Relaxed structures from a DFT study of Cr on Ga's site at the As core of the 30° Shockley partial in GaAs (F-43m)

They can include metastable forms and reference structures, such as a clean host or a free molecule. Learned potentials proposed many of the starting structures, and made any amorphous part.

The defect in the dipole's cell (As288CrGa287, charge -3, net moment 4 μB), relaxed in r2SCAN:
576
Lattice="21.4436 -19.6645 0.9696 20.3312 19.6645 -0.8532 0 0 16.0337" pbc="T T T"
As 12.492 9.402 -0.357
Ga 28.729 10.238 -0.283
As 17.197 6.133 -0.185
As 24.154 6.127 -0.151
Ga 19.514 6.942 -0.151
Ga 26.459 6.946 -0.203
As 19.49 9.395 -0.16
As 26.431 9.393 -0.205
Ga 14.824 10.212 -0.231
Ga 21.806 10.211 -0.151
As 14.851 12.674 -0.202
Ga 24.217 3.676 -0.099
As 21.81 12.662 -0.111
Ga 17.182 13.486 -0.126
Ga 24.123 13.485 -0.134
As 24.149 15.927 -0.051
As 17.241 15.941 -0.038
Ga 19.573 16.775 -0.006
Ga 12.988 -2.924 0.237
Ga 26.856 -2.857 0.236
As 29.293 -6.936 0.406
Ga 10.741 -6.316 0.428
As 10.768 -3.921 0.416
As 31.639 -3.581 0.397
Ga 31.621 -6.065 0.498
As 8.398 -7 0.605
Ga 6.118 -2.881 0.744
Ga 33.996 -2.804 0.866
As 6.297 -0.478 1.137
As 41.185 -0.427 1.116
Ga 4.043 0.383 1.057
Ga 38.911 0.415 1.169
As 34.158 -0.361 1.285
As 4.27 2.852 1.259
Ga 6.664 3.6 1.435
As 6.659 6.094 1.423
Ga 34.489 3.752 1.51
As 34.529 6.192 1.537
Ga 8.988 6.919 1.576
Ga 11.326 10.254 1.62
As 9.665 -0.632 1.66
As 11.424 2.792 1.714
As 32.188 2.999 1.677
As 13.69 6.127 1.723
Ga 29.91 7.003 1.673
As 29.897 9.436 1.693
Ga 13.726 3.661 1.795
As 27.623 6.138 1.793
Ga 16.011 6.942 1.804
As 15.999 9.402 1.787
As 22.968 9.395 1.848
Ga 18.323 10.213 1.842
Ga 25.279 10.218 1.81
As 25.28 12.663 1.847
As 18.439 2.859 1.902
As 25.38 2.858 1.911
Ga 20.744 3.675 1.915
Ga 27.677 3.684 1.852
As 20.684 6.127 1.861
Ga 22.994 6.944 1.855
As 18.336 12.669 1.881
Ga 20.657 13.489 1.902
As 23.217 -0.419 2.045
As 30.038 -0.404 1.955
Ga 11.825 0.354 1.992
Ga 18.6 0.408 2.04
Ga 25.515 0.405 2.009
As 20.697 15.941 1.988
Ga 23.015 16.778 1.975
As 16.323 -0.418 2.055
As 18.728 -16.786 2.219
Ga 21.05 -15.963 2.197
As 21.044 -3.686 2.181
Ga 16.418 -2.872 2.181
Ga 23.353 -2.871 2.188
As 21.113 -13.504 2.263
Ga 16.503 -12.668 2.314
Ga 23.441 -12.693 2.285
As 16.506 -10.219 2.329
As 23.455 -10.232 2.299
Ga 18.816 -9.406 2.289
As 18.792 -6.953 2.263
As 25.769 -6.962 2.313
Ga 14.168 -6.163 2.317
Ga 21.103 -6.14 2.254
As 14.136 -3.715 2.251
As 28.048 -3.678 2.285
Ga 30.368 -2.818 2.323
Ga 11.892 -9.461 2.44
Ga 25.783 -9.423 2.353
As 11.887 -7.037 2.438
Ga 28.093 -6.136 2.383
Ga 9.594 -2.993 2.351
Ga 32.165 0.659 2.379
As 30.451 -10.261 2.491
As 32.791 -6.931 2.538
Ga 7.253 -6.152 2.633
As 7.264 -3.721 2.71
Ga 35.132 -6.148 2.761
As 35.185 -3.689 2.849
Ga 37.542 -2.888 2.947
As 2.781 -0.425 2.99
Ga 0.521 0.417 3.038
As 37.778 -0.435 3.161
Cr 7.808 0.06 3.201
Ga 35.5 0.368 3.254
As 7.846 2.678 3.405
As 35.615 2.858 3.465
Ga 10.126 3.589 3.64
As 10.181 6.083 3.599
Ga 33.382 7 3.563
Ga 31.084 3.855 3.693
As 31.052 6.268 3.682
Ga 12.492 6.94 3.699
As 12.499 9.417 3.651
Ga 28.741 10.24 3.719
As 14.935 2.855 3.836
As 28.84 2.867 3.844
As 17.192 6.129 3.824
Ga 26.465 6.958 3.803
As 19.489 9.394 3.847
As 26.437 9.404 3.802
Ga 14.826 10.227 3.779
As 14.847 12.69 3.81
As 21.915 2.856 3.932
Ga 17.247 3.673 3.885
Ga 24.216 3.675 3.909
As 24.16 6.129 3.857
Ga 19.509 6.94 3.858
Ga 21.805 10.212 3.855
As 21.81 12.662 3.893
Ga 17.179 13.493 3.889
Ga 24.123 13.489 3.863
As 24.152 15.932 3.942
Ga 15.12 0.404 4.024
Ga 22.052 0.403 4.04
Ga 28.909 0.386 3.98
As 17.23 15.948 3.985
Ga 19.561 16.779 4.01
As 12.852 -0.439 4.078
As 19.76 -0.415 4.058
As 26.625 -0.419 4.056
As 22.189 -16.786 4.193
Ga 17.58 -15.964 4.241
Ga 24.539 -15.976 4.219
As 17.575 -3.686 4.198
As 24.53 -3.693 4.219
Ga 12.953 -2.891 4.235
Ga 19.873 -2.867 4.174
As 17.644 -13.504 4.303
As 24.597 -13.511 4.289
Ga 19.959 -12.687 4.275
As 19.97 -10.229 4.293
Ga 15.351 -9.404 4.343
Ga 22.289 -9.415 4.298
As 15.328 -6.958 4.322
As 22.268 -6.959 4.27
Ga 17.629 -6.137 4.267
Ga 24.589 -6.148 4.3
Ga 26.846 -2.865 4.254
Ga 26.943 -12.714 4.372
As 13.05 -10.231 4.435
As 26.958 -10.24 4.371
As 29.298 -6.936 4.413
Ga 10.711 -6.183 4.424
As 10.686 -3.753 4.392
As 31.655 -3.581 4.402
Ga 29.289 -9.415 4.47
Ga 31.626 -6.066 4.504
As 8.402 -6.989 4.604
Ga 6.108 -2.825 4.763
Ga 34.036 -2.843 4.86
Ga 32.25 0.654 4.863
As 6.136 -0.395 4.985
Ga 3.916 0.423 5.013
As 41.144 -0.421 5.154
Ga 38.862 0.412 5.218
As 4.253 2.875 5.247
As 34.369 -0.429 5.284
Ga 6.665 3.63 5.313
As 6.654 6.111 5.417
Ga 34.511 3.757 5.489
As 34.539 6.196 5.544
As 9.309 -0.523 5.607
As 32.227 2.979 5.641
Ga 8.993 6.914 5.568
Ga 11.326 10.254 5.629
As 11.403 2.801 5.693
As 13.684 6.123 5.729
Ga 29.906 7.02 5.712
As 29.894 9.454 5.715
Ga 13.71 3.654 5.805
Ga 27.67 3.692 5.83
As 27.62 6.147 5.802
Ga 16.005 6.939 5.812
As 15.999 9.4 5.792
Ga 18.323 10.211 5.849
Ga 25.276 10.219 5.817
As 30.238 -0.348 5.949
As 18.433 2.859 5.911
As 25.375 2.86 5.92
Ga 20.741 3.672 5.925
As 20.682 6.126 5.869
Ga 22.993 6.943 5.861
As 22.966 9.394 5.854
As 18.341 12.666 5.886
As 25.271 12.664 5.85
Ga 20.662 13.489 5.907
As 16.283 -0.414 6.049
Ga 11.535 0.342 6.006
Ga 18.572 0.407 6.039
Ga 25.479 0.406 6.046
As 20.708 15.941 5.992
Ga 23.027 16.781 5.969
As 23.191 -0.421 6.071
As 18.716 -16.788 6.231
Ga 21.04 -15.963 6.206
As 21.038 -3.687 6.196
Ga 16.393 -2.865 6.186
Ga 23.347 -2.873 6.201
As 21.111 -13.504 6.273
Ga 16.51 -12.663 6.32
Ga 23.439 -12.69 6.289
As 16.508 -10.214 6.341
As 23.458 -10.229 6.307
Ga 18.817 -9.404 6.301
As 18.789 -6.951 6.277
As 25.779 -6.954 6.32
Ga 14.155 -6.138 6.324
Ga 21.1 -6.14 6.266
As 14.105 -3.692 6.254
As 28.073 -3.659 6.29
Ga 30.398 -2.782 6.322
Ga 11.878 -9.415 6.442
Ga 25.787 -9.417 6.359
As 11.861 -6.979 6.425
Ga 28.105 -6.123 6.389
Ga 9.499 -2.833 6.371
As 30.453 -10.264 6.5
As 32.788 -6.931 6.55
Ga 7.243 -6.16 6.628
As 7.239 -3.731 6.7
Ga 35.127 -6.146 6.782
As 35.171 -3.686 6.886
Ga 37.523 -2.877 6.97
As 2.787 -0.422 7.001
Ga 7.472 0.324 6.997
Ga 0.532 0.419 7.055
As 37.697 -0.417 7.219
Ga 35.407 0.445 7.343
As 7.788 2.789 7.367
As 35.6 2.903 7.485
Ga 10.156 3.56 7.64
As 10.162 6.061 7.609
Ga 33.376 7.003 7.566
Ga 31.086 3.736 7.678
As 31.073 6.187 7.678
Ga 12.482 6.925 7.706
As 12.493 9.405 7.659
Ga 28.731 10.262 7.727
As 14.925 2.853 7.842
As 28.813 2.89 7.841
As 17.19 6.129 7.832
Ga 26.46 6.954 7.813
As 26.434 9.405 7.81
Ga 14.825 10.214 7.786
As 14.852 12.677 7.817
Ga 28.997 0.445 7.913
As 21.912 2.854 7.942
Ga 17.237 3.671 7.893
Ga 24.215 3.678 7.919
As 24.155 6.13 7.867
Ga 19.508 6.941 7.866
As 19.49 9.396 7.857
Ga 21.807 10.215 7.864
As 21.815 12.669 7.902
Ga 17.184 13.488 7.893
Ga 24.129 13.498 7.871
As 26.698 -0.408 8.031
Ga 15.059 0.397 8.012
As 17.245 15.942 7.983
As 24.161 15.947 7.951
Ga 19.578 16.775 8.016
As 12.773 -0.421 8.056
As 19.722 -0.416 8.069
Ga 22.02 0.401 8.056
As 22.191 -16.784 8.197
Ga 24.537 -15.962 8.21
As 17.554 -3.682 8.205
As 24.541 -3.687 8.223
Ga 12.912 -2.865 8.241
Ga 19.856 -2.868 8.183
Ga 17.582 -15.959 8.256
As 17.645 -13.501 8.312
As 24.595 -13.502 8.297
Ga 19.961 -12.686 8.284
As 19.976 -10.228 8.301
Ga 22.294 -9.415 8.306
As 15.311 -6.951 8.329
As 22.276 -6.958 8.277
Ga 17.616 -6.134 8.275
Ga 24.596 -6.144 8.306
Ga 26.859 -2.857 8.253
Ga 26.939 -12.708 8.37
As 13.033 -10.215 8.436
As 26.957 -10.237 8.378
Ga 15.341 -9.4 8.35
As 29.295 -6.937 8.423
Ga 10.694 -6.138 8.423
As 10.639 -3.708 8.386
As 31.641 -3.582 8.415
Ga 29.289 -9.415 8.476
Ga 31.622 -6.066 8.516
As 8.394 -6.972 8.608
Ga 6.138 -2.865 8.754
Ga 33.997 -2.805 8.885
As 6.24 -0.416 9
Ga 3.979 0.409 9
As 41.183 -0.427 9.167
Ga 38.91 0.413 9.208
As 4.235 2.87 9.249
As 34.161 -0.363 9.308
Ga 6.612 3.644 9.34
As 6.648 6.12 9.42
Ga 34.492 3.75 9.526
As 34.532 6.191 9.549
Ga 8.991 6.913 9.578
Ga 11.327 10.25 9.637
As 11.408 2.789 9.715
As 32.19 2.999 9.694
As 13.682 6.123 9.739
Ga 29.912 7.013 9.686
As 29.893 9.45 9.704
As 9.407 -0.547 9.799
Ga 13.711 3.657 9.812
As 27.625 6.144 9.808
Ga 16.006 6.94 9.821
As 15.999 9.4 9.803
Ga 25.274 10.217 9.824
As 18.423 2.856 9.918
As 25.382 2.86 9.926
Ga 20.734 3.669 9.932
Ga 27.678 3.689 9.867
As 20.678 6.123 9.878
Ga 22.99 6.942 9.871
As 22.964 9.393 9.864
Ga 18.324 10.214 9.858
As 18.343 12.671 9.898
As 25.269 12.663 9.859
Ga 20.666 13.493 9.918
As 30.04 -0.405 9.971
Ga 18.528 0.403 10.049
Ga 25.517 0.407 10.022
As 20.718 15.947 10.007
Ga 23.044 16.782 9.987
As 16.222 -0.412 10.061
As 23.22 -0.42 10.055
Ga 11.593 0.338 10.085
As 18.729 -16.788 10.238
Ga 21.049 -15.962 10.213
As 21.043 -3.688 10.194
Ga 16.371 -2.861 10.196
Ga 23.353 -2.872 10.204
As 21.113 -13.505 10.283
Ga 16.506 -12.668 10.329
Ga 23.44 -12.691 10.301
As 16.508 -10.218 10.341
As 23.456 -10.231 10.318
Ga 18.818 -9.407 10.305
As 18.792 -6.954 10.276
As 25.77 -6.961 10.33
Ga 14.14 -6.129 10.332
Ga 21.103 -6.141 10.27
As 14.076 -3.681 10.259
As 28.05 -3.679 10.302
Ga 30.369 -2.819 10.339
Ga 11.867 -9.389 10.448
Ga 25.784 -9.422 10.368
As 11.835 -6.941 10.438
Ga 28.094 -6.137 10.4
Ga 9.522 -2.85 10.437
Ga 32.167 0.659 10.396
As 30.451 -10.266 10.508
As 32.791 -6.934 10.556
Ga 7.242 -6.172 10.64
As 7.255 -3.744 10.712
Ga 35.132 -6.149 10.779
As 35.187 -3.691 10.868
Ga 37.545 -2.89 10.968
As 2.854 -0.419 11.018
Ga 7.559 0.37 11.022
Ga 0.57 0.412 11.076
As 37.778 -0.437 11.194
Ga 35.501 0.367 11.28
As 7.779 2.825 11.375
As 35.618 2.857 11.482
Ga 10.153 3.574 11.64
As 10.163 6.069 11.624
Ga 33.379 7.007 11.563
Ga 31.084 3.857 11.707
As 31.051 6.271 11.694
Ga 12.486 6.925 11.718
As 12.494 9.405 11.67
Ga 28.741 10.235 11.734
As 17.187 6.124 11.841
Ga 26.465 6.957 11.818
As 26.435 9.405 11.817
Ga 14.823 10.219 11.796
As 14.847 12.684 11.828
As 14.922 2.847 11.853
As 21.914 2.854 11.945
As 28.841 2.867 11.858
Ga 17.239 3.666 11.905
Ga 24.215 3.674 11.924
As 24.16 6.128 11.872
Ga 19.506 6.938 11.875
As 19.49 9.394 11.864
Ga 21.808 10.214 11.873
As 21.819 12.668 11.911
Ga 17.181 13.491 11.906
Ga 24.136 13.493 11.885
As 19.753 -0.417 12.043
Ga 22.048 0.402 12.041
Ga 28.91 0.386 11.994
As 17.239 15.947 12.002
As 24.176 15.945 11.968
Ga 19.574 16.778 12.028
As 26.627 -0.42 12.069
Ga 15.05 0.395 12.07
As 22.195 -16.787 12.21
Ga 24.537 -15.971 12.23
As 17.566 -3.687 12.195
As 24.532 -3.695 12.233
Ga 19.866 -2.869 12.181
As 12.748 -0.439 12.15
Ga 17.584 -15.965 12.26
As 17.646 -13.506 12.319
As 24.597 -13.509 12.309
Ga 19.961 -12.689 12.294
As 19.973 -10.231 12.309
Ga 15.349 -9.402 12.35
Ga 22.291 -9.418 12.317
As 15.322 -6.957 12.319
As 22.27 -6.961 12.286
Ga 17.625 -6.137 12.274
Ga 24.59 -6.15 12.317
Ga 12.927 -2.882 12.281
Ga 26.847 -2.865 12.269
Ga 26.937 -12.709 12.384
As 13.044 -10.221 12.419
As 26.957 -10.238 12.388
As 29.298 -6.938 12.431
As 31.654 -3.583 12.419
Ga 29.29 -9.417 12.487
Ga 10.681 -6.135 12.471
Ga 31.626 -6.068 12.521
As 10.634 -3.682 12.463
As 8.392 -6.993 12.62
Ga 6.168 -2.899 12.767
Ga 34.033 -2.844 12.877
Ga 32.245 0.656 12.88
As 6.35 -0.444 12.998
Ga 4.061 0.402 13.029
As 41.177 -0.423 13.181
Ga 38.885 0.412 13.24
As 34.361 -0.429 13.302
As 4.253 2.866 13.264
Ga 6.616 3.659 13.374
As 6.651 6.128 13.435
Ga 34.51 3.758 13.499
As 34.536 6.198 13.547
Ga 8.993 6.915 13.597
Ga 11.326 10.252 13.647
As 11.382 2.78 13.735
As 32.225 2.981 13.656
Ga 29.905 7.014 13.727
As 29.893 9.446 13.731
Ga 13.712 3.638 13.826
Ga 27.669 3.69 13.845
As 13.675 6.109 13.752
As 27.618 6.143 13.817
Ga 16.002 6.932 13.83
As 15.996 9.394 13.81
Ga 25.273 10.208 13.836
As 18.439 2.857 13.924
As 25.374 2.858 13.934
Ga 20.745 3.672 13.94
As 20.683 6.125 13.885
Ga 22.994 6.94 13.876
As 22.963 9.39 13.872
Ga 18.323 10.208 13.866
As 18.344 12.665 13.903
As 25.264 12.651 13.877
Ga 20.667 13.49 13.926
As 16.329 -0.424 14.032
As 30.234 -0.348 13.966
Ga 18.606 0.406 14.034
As 20.721 15.944 14.01
Ga 23.046 16.781 13.999
As 23.191 -0.422 14.075
Ga 25.478 0.404 14.056
Ga 21.053 -15.967 14.23
As 21.039 -3.688 14.202
Ga 16.412 -2.876 14.197
Ga 23.347 -2.873 14.213
Ga 11.634 0.358 14.211
As 18.726 -16.787 14.251
As 21.114 -13.507 14.293
Ga 16.509 -12.664 14.332
Ga 23.443 -12.696 14.316
As 16.507 -10.216 14.348
As 23.459 -10.233 14.328
Ga 18.817 -9.405 14.313
As 18.79 -6.953 14.284
As 25.778 -6.957 14.339
Ga 14.166 -6.163 14.334
Ga 21.1 -6.141 14.278
As 14.127 -3.718 14.257
As 28.072 -3.659 14.306
Ga 30.396 -2.782 14.338
Ga 11.885 -9.448 14.438
Ga 25.788 -9.423 14.381
As 11.875 -7.019 14.414
Ga 28.104 -6.124 14.406
As 30.451 -10.265 14.519
As 32.787 -6.933 14.567
Ga 9.541 -3.027 14.583
Ga 7.242 -6.206 14.655
As 7.234 -3.78 14.748
Ga 35.127 -6.148 14.797
As 35.17 -3.687 14.9
Ga 37.522 -2.877 14.982
As 2.895 -0.424 15.026
Ga 0.608 0.41 15.065
Ga 7.335 0.369 15.137
As 9.551 -0.641 15.196
As 37.693 -0.416 15.225
Ga 35.403 0.45 15.354
As 7.762 2.812 15.401
As 35.598 2.908 15.499
As 10.156 6.06 15.638
Ga 33.379 6.986 15.575
Ga 10.155 3.56 15.683
Ga 31.083 3.733 15.694
As 31.072 6.182 15.694
Ga 12.481 6.921 15.729
Ga 28.992 0.444 15.93
As 14.949 2.851 15.861
As 28.81 2.888 15.858
Ga 17.255 3.679 15.909
As 26.692 -0.408 16.047
Ga 15.239 0.409 16.035
As 21.916 2.853 15.957
As 13.011 -0.464 16.083
As 19.746 -0.417 16.073
Ga 22.036 0.4 16.067
As 22.21 -16.789 16.221
As 17.574 -3.691 16.214
As 24.538 -3.686 16.239
Ga 19.871 -2.869 16.194
Ga 17.582 -15.957 16.271
Ga 24.558 -15.983 16.261
As 17.642 -13.499 16.328
As 24.604 -13.518 16.32
Ga 19.959 -12.685 16.301
As 19.972 -10.227 16.317
Ga 22.292 -9.414 16.324
As 15.325 -6.968 16.338
As 22.272 -6.956 16.292
Ga 17.626 -6.142 16.287
Ga 24.593 -6.144 16.323
Ga 26.945 -12.721 16.412
As 13.041 -10.238 16.439
As 26.958 -10.246 16.401
Ga 15.346 -9.415 16.363
Ga 29.287 -9.414 16.496
